Relaxed point defects in Ba3O4 (Cmcm)

Each is one defect in a periodic cell, named by the atoms that it adds and removes. Nearby atoms may have rearranged, and its site needn't be the most stable one. Unless it was free, the lattice is the bulk crystal's, which may come from another functional.

One Ba vacancy (Ba23O32, charge -2), relaxed in r2SCAN:
55
Lattice="10.8726 0 0 2.7182 -9.2234 5.4211 -2.7182 -9.2234 -5.4211" pbc="T T T"
Ba -0.002 -10.877 -4.159
O 2.717 -10.109 -4.071
O 8.154 -10.065 -4.071
O 0.007 -7.636 -4.056
O 5.428 -7.637 -4.087
Ba 2.717 -7.532 -4.07
Ba 8.154 -7.529 -4.07
Ba 5.438 -10.872 -3.979
O 0.007 -10.698 -1.6
Ba 8.154 -4.331 -1.462
Ba 5.439 -7.814 -1.401
O 5.441 -4.525 -1.372
O -0.006 -4.401 -1.379
Ba 2.716 -4.337 -1.433
O 2.712 -13.747 -1.349
Ba -0.001 -13.553 -1.258
Ba 5.437 -13.559 -1.288
O 8.159 -13.624 -1.341
Ba 2.621 -10.971 -1.262
Ba 8.256 -10.949 -1.251
O 5.429 -10.686 -1.321
O 2.736 -8.374 -1.333
O 8.138 -8.364 -1.307
Ba 0 -8.008 -1.313
O 2.713 -6.896 -1.349
O 8.155 -6.886 -1.335
Ba 8.158 -14.103 1.319
O 2.937 -11.548 1.341
Ba 5.437 -10.531 1.35
O 2.799 -10.075 1.332
Ba 2.673 -7.488 1.347
O 10.872 -7.417 1.348
O 2.737 -4.567 1.337
O 10.873 -14.169 1.352
Ba 2.715 -14.102 1.381
O 5.437 -14.079 1.351
O 7.937 -11.548 1.36
O 8.074 -10.076 1.37
O 5.435 -7.659 1.351
Ba 8.198 -7.488 1.355
Ba 5.436 -4.882 1.352
Ba 10.873 -4.812 1.351
O 8.135 -4.568 1.365
O 5.436 -2.359 1.35
O 10.872 -2.311 1.35
Ba 8.252 -10.971 3.963
Ba 2.617 -10.949 3.952
O 5.443 -10.685 4.022
O 2.734 -8.365 4.008
O 8.136 -8.375 4.035
Ba 10.871 -8.007 4.012
O 2.716 -6.887 4.036
Ba 5.434 -7.817 4.103
O 8.157 -6.897 4.051
O 10.866 -10.697 4.302

One O vacancy (Ba24O31, charge +2), loosely relaxed in r2SCAN:
55
Lattice="10.8726 0 0 2.7182 -9.2234 5.4211 -2.7182 -9.2234 -5.4211" pbc="T T T"
Ba 0.015 -10.595 -4.052
Ba 5.419 -10.599 -4.093
O 2.717 -10.091 -4.066
O 8.153 -10.138 -4.068
O -0.01 -7.687 -4.071
O 5.443 -7.687 -4.06
Ba 8.151 -7.692 -4.068
Ba 2.718 -7.564 -4.069
Ba 0.015 -13.561 -1.522
Ba 5.429 -13.545 -1.456
O 5.402 -16.095 -1.355
O 5.442 -10.771 -1.373
O 8.184 -8.35 -1.397
O 2.684 -8.35 -1.352
Ba 0 -7.551 -1.383
O 2.75 -6.874 -1.359
O 8.118 -6.874 -1.425
O -0.029 -4.714 -1.408
O 5.448 -4.564 -1.386
O 0.031 -16.095 -1.288
O 8.179 -13.933 -1.307
O 2.703 -13.797 -1.329
Ba 2.698 -10.959 -1.343
Ba 8.174 -10.968 -1.339
O -0.008 -10.87 -1.337
Ba 5.431 -7.78 -1.345
Ba 2.722 -4.32 -1.258
Ba 8.137 -4.336 -1.196
Ba 2.923 -14.099 1.307
O 8.235 -11.576 1.346
O 8.142 -10.103 1.331
Ba 8.118 -7.507 1.34
O 8.158 -4.7 1.298
Ba 7.946 -14.1 1.405
O 5.435 -13.843 1.353
O 2.634 -11.576 1.357
Ba 5.435 -10.669 1.359
Ba 10.87 -10.366 1.358
O 2.726 -10.104 1.372
O 5.435 -7.721 1.35
O 10.871 -7.688 1.351
Ba 2.753 -7.506 1.369
Ba 5.433 -4.883 1.35
Ba 10.87 -4.881 1.353
O 2.711 -4.703 1.41
O 10.872 -2.375 1.353
O 5.435 -2.338 1.355
Ba 2.694 -10.967 4.044
Ba 8.172 -10.957 4.049
O 10.878 -10.873 4.043
O 5.425 -10.775 4.081
O 2.687 -8.348 4.105
O 8.184 -8.347 4.059
Ba 5.439 -7.768 4.05
Ba 10.869 -7.55 4.09

One O vacancy (Ba24O31, charge +1, atomic moments summing to 0.3 μB), relaxed in r2SCAN:
55
Lattice="10.8726 0 0 2.7182 -9.2234 5.4211 -2.7182 -9.2234 -5.4211" pbc="T T T"
Ba 5.42 -10.588 -4.091
O 2.717 -10.073 -4.068
O 8.153 -10.116 -4.068
O 0.001 -7.728 -4.077
O 5.432 -7.728 -4.058
Ba 8.152 -7.606 -4.068
Ba 2.716 -7.527 -4.068
Ba 0.013 -10.586 -4.045
Ba 0.002 -13.565 -1.48
O 2.713 -13.722 -1.351
Ba 5.437 -13.545 -1.442
O -0.013 -10.829 -1.358
O 5.448 -10.726 -1.371
O 2.684 -8.351 -1.363
O 8.186 -8.367 -1.379
Ba -0.004 -7.577 -1.371
O 2.764 -6.875 -1.368
O 8.105 -6.891 -1.391
O -0.011 -4.699 -1.386
O 5.437 -4.497 -1.364
O 0.045 -16.114 -1.323
O 5.387 -16.098 -1.347
O 8.161 -13.923 -1.329
Ba 2.7 -10.962 -1.349
Ba 8.172 -10.975 -1.346
Ba 5.436 -7.849 -1.33
Ba 2.711 -4.321 -1.274
Ba 8.146 -4.342 -1.234
Ba 2.851 -14.105 1.299
O 8.198 -11.568 1.345
O 8.122 -10.094 1.336
Ba 8.13 -7.499 1.349
O 8.159 -4.74 1.324
Ba 8.021 -14.104 1.408
O 5.435 -13.799 1.353
O 2.671 -11.569 1.361
Ba 5.435 -10.77 1.354
Ba 10.87 -10.438 1.353
O 2.747 -10.095 1.371
O 5.434 -7.693 1.353
O 10.871 -7.712 1.354
Ba 2.737 -7.499 1.358
Ba 5.437 -4.872 1.353
Ba 10.872 -4.889 1.353
O 2.713 -4.741 1.383
O 10.873 -2.365 1.353
O 5.435 -2.323 1.353
Ba 5.433 -7.846 4.036
Ba 2.699 -10.975 4.053
Ba 8.17 -10.962 4.056
O 10.884 -10.83 4.064
O 5.42 -10.726 4.078
O 2.684 -8.366 4.085
O 8.185 -8.35 4.069
Ba 10.875 -7.575 4.078

One interstitial O atom (Ba24O33, charge -4), loosely relaxed in r2SCAN:
57
Lattice="10.8726 0 0 2.7182 -9.2234 5.4211 -2.7182 -9.2234 -5.4211" pbc="T T T"
Ba 0.1 -10.363 -4.121
Ba 5.398 -10.36 -4.066
O 8.184 -9.999 -4.095
O 2.745 -9.769 -4.097
O 5.501 -7.56 -4.14
Ba 2.748 -7.385 -4.095
Ba 8.185 -7.377 -4.096
O -0.003 -7.561 -4.047
O 1.369 -12.196 -3.213
Ba 0.112 -13.575 -1.587
Ba 2.681 -10.861 -1.627
Ba 5.423 -13.57 -1.509
O 8.096 -8.358 -1.46
O 5.366 -5.013 -1.49
O 0.014 -16.11 -1.366
O 5.596 -16.094 -1.364
O 8.196 -13.618 -1.42
Ba 8.188 -10.948 -1.4
O 5.465 -10.835 -1.396
O 2.747 -8.337 -1.359
O 2.623 -6.869 -1.404
O 8.201 -6.884 -1.404
O 2.852 -14.242 -1.277
Ba -0.003 -7.807 -1.304
Ba 5.423 -7.601 -1.35
O 0.02 -4.399 -1.347
Ba 2.796 -4.346 -1.257
O -0.096 -10.405 -1.223
Ba 8.101 -4.347 -1.177
O 6.845 -2.972 0.456
O 2.585 -5.181 1.228
Ba 8.182 -14.079 1.253
O 10.904 -13.75 1.325
O 5.468 -13.6 1.326
O 2.738 -11.604 1.262
Ba 10.904 -10.929 1.326
Ba 5.468 -10.805 1.327
O 2.743 -10.137 1.323
O 8.192 -10.136 1.33
O 5.467 -7.828 1.326
O 10.904 -7.659 1.328
Ba 2.762 -7.615 1.323
Ba 8.173 -7.615 1.329
Ba 10.905 -4.851 1.328
Ba 5.463 -4.813 1.328
O 10.902 -2.257 1.327
Ba 2.751 -14.08 1.399
O 8.197 -11.603 1.391
O 8.351 -5.181 1.423
O 11.03 -10.412 3.878
O 5.471 -10.837 4.05
O 8.19 -8.34 4.007
Ba 10.937 -7.813 3.959
Ba 5.512 -7.607 4.005
Ba 2.748 -10.948 4.054
O 2.839 -8.36 4.111
Ba 8.251 -10.865 4.284

One interstitial O atom (Ba24O33, charge -1, atomic moments summing to 0.9 μB), relaxed in r2SCAN:
57
Lattice="10.8726 0 0 2.7182 -9.2234 5.4211 -2.7182 -9.2234 -5.4211" pbc="T T T"
O 8.127 -11.434 -4.073
Ba -0.129 -10.381 -4.15
O 8.117 -9.951 -4.107
O -0.032 -7.641 -4.091
O 5.426 -7.57 -4.125
Ba 2.707 -7.461 -4.094
Ba 8.159 -7.335 -4.111
O 2.104 -11.557 -3.985
Ba 5.509 -10.29 -3.961
O 2.608 -10.16 -4.032
Ba 5.425 -13.577 -1.491
Ba 0.036 -13.519 -1.513
O -0.013 -16.061 -1.399
O 8.181 -13.634 -1.425
Ba 2.746 -10.979 -1.416
O -0.01 -10.654 -1.359
O 2.782 -8.38 -1.429
O 8.125 -8.372 -1.45
O 2.666 -6.905 -1.395
O 8.237 -6.9 -1.4
O 5.435 -4.799 -1.41
O 0.01 -4.391 -1.364
Ba 2.747 -4.33 -1.363
O 2.73 -13.935 -1.349
Ba 8.136 -10.965 -1.339
O 5.448 -10.795 -1.321
Ba 0.016 -7.892 -1.323
Ba 5.451 -7.517 -1.338
Ba 8.166 -4.358 -1.242
O 7.397 -3.288 0.989
Ba 8.127 -14.096 1.245
O 5.423 -13.96 1.286
O 10.877 -13.733 1.289
O 2.764 -11.559 1.319
Ba 10.88 -10.956 1.336
O 2.683 -10.087 1.3
O 5.455 -7.802 1.331
Ba 8.197 -7.682 1.337
O 10.912 -7.591 1.298
Ba 2.729 -7.498 1.316
O 2.683 -4.85 1.291
Ba 5.457 -4.856 1.34
Ba 10.893 -4.815 1.306
Ba 2.742 -14.079 1.388
O 8.114 -11.625 1.421
Ba 5.444 -10.61 1.363
O 8.202 -10.166 1.392
O 8.222 -5.249 1.365
O 10.907 -10.534 3.934
Ba 2.699 -10.918 4.039
O 5.459 -10.792 4.041
Ba 10.884 -7.85 3.951
Ba 5.472 -7.573 4.004
O 8.139 -8.432 4.134
O 2.783 -8.312 4.077
O 8.217 -6.952 4.055
Ba 8.243 -11.055 4.223

One interstitial O atom (Ba24O33, charge -3, atomic moments summing to 0.9 μB), loosely relaxed in r2SCAN:
57
Lattice="10.8726 0 0 2.7182 -9.2234 5.4211 -2.7182 -9.2234 -5.4211" pbc="T T T"
O 2.958 -9.859 -4.172
Ba 2.748 -7.424 -4.151
O 8.232 -11.458 -4.092
Ba 0.077 -10.35 -4.124
O 8.264 -9.974 -4.111
O 5.526 -7.501 -4.107
Ba 8.203 -7.32 -4.12
Ba 5.564 -10.238 -3.994
O 0.032 -7.572 -4.026
O 1.356 -12.2 -3.29
Ba 2.723 -10.896 -1.693
Ba 0.085 -13.557 -1.6
Ba 5.37 -13.533 -1.554
O 8.098 -8.317 -1.49
O 2.681 -6.868 -1.46
O 8.154 -13.601 -1.43
Ba 8.207 -10.924 -1.375
O 5.511 -10.774 -1.36
O 2.756 -8.342 -1.445
Ba 5.429 -7.523 -1.352
O 8.19 -6.841 -1.417
O 5.405 -4.805 -1.407
O 2.8 -14.265 -1.283
Ba 0.002 -7.793 -1.306
O -0.029 -4.405 -1.343
Ba 2.748 -4.333 -1.284
O -0.062 -10.407 -1.224
Ba 8.106 -4.292 -1.216
O 7.117 -3.177 1.048
Ba 8.145 -14.056 1.233
O 2.75 -11.609 1.249
O 2.49 -5.192 1.195
O 10.899 -13.739 1.313
O 5.457 -13.63 1.286
Ba 10.911 -10.945 1.317
Ba 5.474 -10.779 1.323
O 2.728 -10.145 1.324
O 5.439 -7.84 1.328
Ba 2.714 -7.636 1.288
Ba 8.146 -7.639 1.302
O 8.181 -5.143 1.304
Ba 10.87 -4.842 1.338
Ba 2.771 -14.081 1.38
O 8.204 -11.589 1.389
O 8.217 -10.128 1.36
O 10.858 -7.625 1.358
Ba 5.337 -4.938 1.36
Ba 2.761 -10.95 4.037
O 10.966 -10.56 3.967
O 8.16 -8.374 3.987
Ba 10.892 -7.863 3.96
Ba 5.484 -7.654 3.992
O 2.68 -6.888 4.006
O 8.292 -6.896 3.987
O 5.499 -10.812 4.056
O 2.772 -8.362 4.094
Ba 8.283 -10.977 4.384

Ba in place of one O atom (Ba25O31, charge +2), loosely relaxed in r2SCAN:
56
Lattice="10.8726 0 0 2.7182 -9.2234 5.4211 -2.7182 -9.2234 -5.4211" pbc="T T T"
Ba -0.099 -11.057 -4.094
Ba 8.229 -7.701 -4.112
O 0 -7.48 -4.081
O 5.466 -7.386 -4.057
Ba 2.592 -7.249 -4.076
O 2.695 -11.471 -4.028
O 8.331 -10.265 -4.002
O 2.296 -10.038 -4.017
Ba 4.832 -9.758 -3.72
O 8.129 -13.46 -1.769
O 5.459 -10.95 -1.556
O 2.97 -8.337 -1.511
Ba 8.12 -4.411 -1.545
Ba 5.448 -13.646 -1.358
O 8.138 -8.316 -1.381
Ba 0.074 -8.111 -1.443
O 8.365 -6.869 -1.437
O 5.457 -4.636 -1.395
Ba 2.704 -4.32 -1.423
O 2.703 -13.723 -1.299
Ba -0.023 -13.567 -1.347
Ba 2.691 -11.027 -1.306
O 0.028 -10.755 -1.288
Ba 8.148 -10.847 -1.347
Ba 5.542 -7.255 -1.3
O 2.674 -6.891 -1.343
O -0.067 -4.096 -0.832
Ba 9.412 -2.9 1.054
Ba 8.175 -14.022 1.168
Ba 5.517 -10.715 1.239
Ba 2.627 -14.057 1.296
O 5.418 -13.812 1.341
O 10.857 -13.614 1.322
O 2.768 -11.56 1.345
O 2.789 -10.095 1.284
O 10.99 -8.005 1.344
Ba 2.92 -7.597 1.306
Ba 8.22 -7.546 1.329
O 2.78 -4.611 1.309
O 8.17 -11.55 1.384
Ba 10.879 -10.766 1.352
O 8.192 -10.084 1.439
O 5.507 -7.693 1.37
Ba 11.236 -5.431 1.393
O 8.097 -4.988 1.375
Ba 5.453 -4.82 1.467
Ba 2.86 -10.789 3.919
O 5.499 -10.727 3.979
O 2.794 -8.307 3.992
Ba 10.926 -8.001 4.043
O 2.619 -6.853 3.989
Ba 8.17 -11.011 4.104
Ba 5.569 -7.918 4.078
O 8.306 -6.969 4.061
O 8.272 -8.429 4.265
O 10.927 -10.72 4.508

Ba in place of one O atom (Ba25O31, charge +4), loosely relaxed in r2SCAN:
56
Lattice="10.8726 0 0 2.7182 -9.2234 5.4211 -2.7182 -9.2234 -5.4211" pbc="T T T"
Ba 0.002 -10.59 -4.136
O 2.718 -10.176 -4.072
O 8.154 -10.115 -4.071
O -0.006 -7.827 -4.089
O 5.438 -7.823 -4.056
Ba 2.717 -7.717 -4.071
Ba 8.152 -7.695 -4.071
Ba 5.433 -10.589 -4.008
Ba 0.039 -13.702 -1.81
O -0.157 -4.68 -1.551
O 2.765 -6.893 -1.454
Ba 5.44 -13.534 -1.439
O 5.452 -10.754 -1.43
O 2.592 -8.362 -1.361
O 8.278 -8.4 -1.36
Ba -0.024 -7.324 -1.441
O 8.083 -6.94 -1.383
O 5.493 -4.525 -1.424
O 0.061 -16.164 -1.34
O 5.376 -16.115 -1.268
O 2.645 -13.748 -1.296
Ba 2.647 -11.006 -1.327
Ba 8.231 -11.026 -1.281
Ba 5.45 -7.921 -1.325
Ba 2.714 -4.31 -1.289
O 8.287 -13.904 -1.189
Ba 8.096 -4.481 -0.907
O -0.005 -11.257 -0.761
Ba 3.097 -14.236 1.208
O 2.713 -4.827 1.209
O 5.443 -13.655 1.347
O 2.573 -11.656 1.335
Ba 5.433 -10.819 1.349
O 2.727 -10.178 1.342
Ba 10.864 -9.695 1.349
O 5.43 -7.686 1.349
Ba 2.808 -7.536 1.278
O 10.869 -7.302 1.347
Ba 10.869 -4.792 1.346
O 5.438 -2.414 1.349
O 10.872 -2.343 1.348
Ba 10.891 -12.724 1.35
O 8.313 -11.654 1.362
O 8.139 -10.179 1.355
Ba 8.053 -7.532 1.42
Ba 5.434 -4.926 1.352
Ba 7.785 -14.229 1.487
O 8.154 -4.825 1.49
O 10.879 -11.258 3.458
Ba 2.639 -11.026 3.976
Ba 8.221 -11.005 4.025
Ba 5.415 -7.924 4.023
O 5.418 -10.753 4.128
O 2.586 -8.4 4.059
O 8.271 -8.361 4.059
Ba 10.886 -7.325 4.133

Ba in place of one O atom (Ba25O31, charge +3, atomic moments summing to 0.4 μB), loosely relaxed in r2SCAN:
56
Lattice="10.8726 0 0 2.7182 -9.2234 5.4211 -2.7182 -9.2234 -5.4211" pbc="T T T"
Ba 0.019 -10.602 -4.076
Ba 5.468 -10.604 -4.067
O 2.753 -10.161 -4.077
O 0.048 -7.888 -4.091
O 5.45 -7.833 -4.054
Ba 2.791 -7.689 -4.062
Ba 8.157 -7.666 -4.071
O 8.185 -10.099 -4.035
Ba -0.048 -13.709 -1.7
O -0.211 -4.668 -1.644
Ba 5.459 -13.532 -1.463
Ba -0.047 -7.33 -1.464
O 5.46 -10.742 -1.446
O 2.584 -8.374 -1.368
O 2.727 -6.902 -1.432
O 5.307 -16.111 -1.266
O 8.135 -13.912 -1.318
O 2.579 -13.703 -1.254
Ba 2.655 -10.993 -1.338
Ba 8.218 -11.032 -1.316
Ba 5.433 -7.942 -1.328
O 8.059 -6.99 -1.331
O 5.382 -4.509 -1.348
Ba 2.72 -4.34 -1.286
O 8.294 -8.442 -1.224
Ba 8.007 -4.484 -1.01
O 0.024 -11.158 -0.854
Ba 3.195 -14.354 1.148
O 5.573 -13.741 1.337
O 2.922 -11.725 1.332
Ba 5.443 -10.847 1.347
O 2.65 -10.262 1.343
Ba 10.594 -9.693 1.327
Ba 2.75 -7.564 1.284
O 10.882 -7.308 1.343
O 2.692 -4.818 1.265
Ba 10.839 -4.795 1.273
Ba 11.346 -12.605 1.372
O 8.311 -11.592 1.368
O 8.015 -10.135 1.382
O 5.393 -7.684 1.358
Ba 7.985 -7.439 1.435
Ba 5.363 -4.911 1.412
O 8.111 -4.777 1.431
O 5.465 -2.4 1.355
O 10.898 -2.339 1.352
Ba 7.987 -14.151 1.488
O 10.893 -11.163 3.55
Ba 2.658 -11.023 4.005
O 2.564 -8.451 4.017
O 8.246 -8.35 4.042
Ba 5.381 -7.991 4.045
O 2.754 -6.992 4.047
Ba 8.209 -10.994 4.054
O 5.431 -10.753 4.141
Ba 10.854 -7.338 4.117

O in place of one Ba atom (Ba23O33, charge -4), loosely relaxed in r2SCAN:
56
Lattice="10.8726 0 0 2.7182 -9.2234 5.4211 -2.7182 -9.2234 -5.4211" pbc="T T T"
O 0.024 -7.699 -4.243
O 2.755 -11.476 -4.055
Ba -0.02 -10.834 -4.114
O 2.782 -9.996 -4.084
O 8.129 -10.041 -4.114
Ba 2.723 -7.414 -4.076
Ba 8.182 -7.418 -4.1
O 8.167 -11.537 -4.014
Ba 5.485 -10.947 -4.021
O 5.459 -7.492 -3.992
Ba -0.765 -13.795 -1.792
O 0.004 -4.448 -1.745
Ba 5.72 -13.674 -1.554
O -0.025 -10.723 -1.553
Ba 0.036 -7.86 -1.552
O 2.998 -13.502 -1.427
Ba 2.679 -10.979 -1.391
O 5.421 -10.602 -1.412
O 2.731 -8.365 -1.415
O 8.179 -8.213 -1.411
O 0.32 -16.141 -1.318
O 5.325 -16.141 -1.321
Ba 8.165 -10.677 -1.265
O 2.68 -6.894 -1.333
O 8.262 -6.757 -1.332
Ba 2.548 -4.409 -1.272
O 5.42 -4.358 -1.312
Ba 8.299 -4.304 -1.314
Ba 5.43 -7.841 -1.19
O 7.973 -13.033 -0.752
O 10.886 -8.507 0.845
Ba 2.651 -14.139 1.042
Ba 5.437 -11.117 1.242
Ba 10.892 -10.964 1.199
O 5.424 -13.867 1.345
O 10.821 -13.917 1.28
O 2.689 -11.572 1.317
O 5.187 -7.482 1.313
O 8.038 -4.385 1.276
O 2.878 -4.26 1.253
O 2.872 -10.097 1.377
Ba 2.317 -7.434 1.417
Ba 8.852 -7.156 1.447
Ba 5.415 -4.851 1.419
O 8.185 -11.264 1.5
O 7.762 -9.823 1.48
Ba 8.167 -14.001 1.555
O 11.063 -6.267 2.703
Ba 5.508 -8.05 3.8
O 5.41 -10.817 3.943
Ba 2.727 -11.018 4.035
O 10.908 -10.798 4.016
O 2.773 -8.381 4.047
Ba 8.149 -10.963 4.115
O 8.227 -8.379 4.124
Ba 10.908 -8.089 4.275

O in place of one Ba atom (Ba23O33, charge -3, atomic moments summing to 0.9 μB), relaxed in r2SCAN:
56
Lattice="10.8726 0 0 2.7182 -9.2234 5.4211 -2.7182 -9.2234 -5.4211" pbc="T T T"
O 2.723 -11.455 -4.067
Ba 5.464 -10.833 -4.052
O 2.743 -9.976 -4.072
O 8.149 -10.042 -4.106
O 0.011 -7.672 -4.084
O 5.432 -7.613 -4.051
Ba 2.723 -7.41 -4.065
Ba 8.16 -7.446 -4.055
O 8.165 -11.538 -4.044
Ba -0.008 -10.742 -4.04
O 0.007 -4.717 -1.689
Ba -0.285 -13.667 -1.615
Ba 5.72 -13.61 -1.598
O 2.747 -13.548 -1.451
O 0 -10.966 -1.439
Ba 2.68 -10.963 -1.379
O 5.451 -10.658 -1.377
O 2.662 -8.305 -1.359
Ba 0.008 -7.37 -1.369
O 5.43 -4.347 -1.352
O 5.328 -16.094 -1.329
Ba 8.206 -10.833 -1.328
O 8.21 -8.269 -1.346
O 2.794 -6.831 -1.34
O 8.078 -6.801 -1.319
Ba 2.602 -4.317 -1.258
Ba 8.279 -4.307 -1.312
Ba 5.429 -7.882 -1.242
O 8.144 -13.342 -0.968
Ba 2.714 -14.1 1.079
O 10.871 -8.378 1.108
O 10.876 -13.932 1.319
O 5.438 -13.752 1.307
Ba 5.446 -10.98 1.295
Ba 10.881 -10.882 1.258
O 5.411 -7.569 1.345
O 2.91 -4.382 1.267
O 7.985 -4.317 1.268
O 2.716 -11.554 1.359
O 8.169 -11.453 1.431
O 2.819 -10.073 1.391
O 8.012 -9.974 1.431
Ba 2.439 -7.37 1.361
Ba 8.465 -7.323 1.378
Ba 5.443 -4.851 1.357
Ba 8.165 -14.056 1.477
O 10.887 -6.33 2.136
Ba 5.44 -7.964 3.917
O 5.412 -10.72 4.022
O 10.912 -10.738 4.039
O 2.729 -8.442 4.036
Ba 2.727 -11.024 4.083
Ba 8.16 -10.954 4.085
O 8.169 -8.343 4.086
Ba 10.897 -7.955 4.095
O 2.809 -6.968 4.087
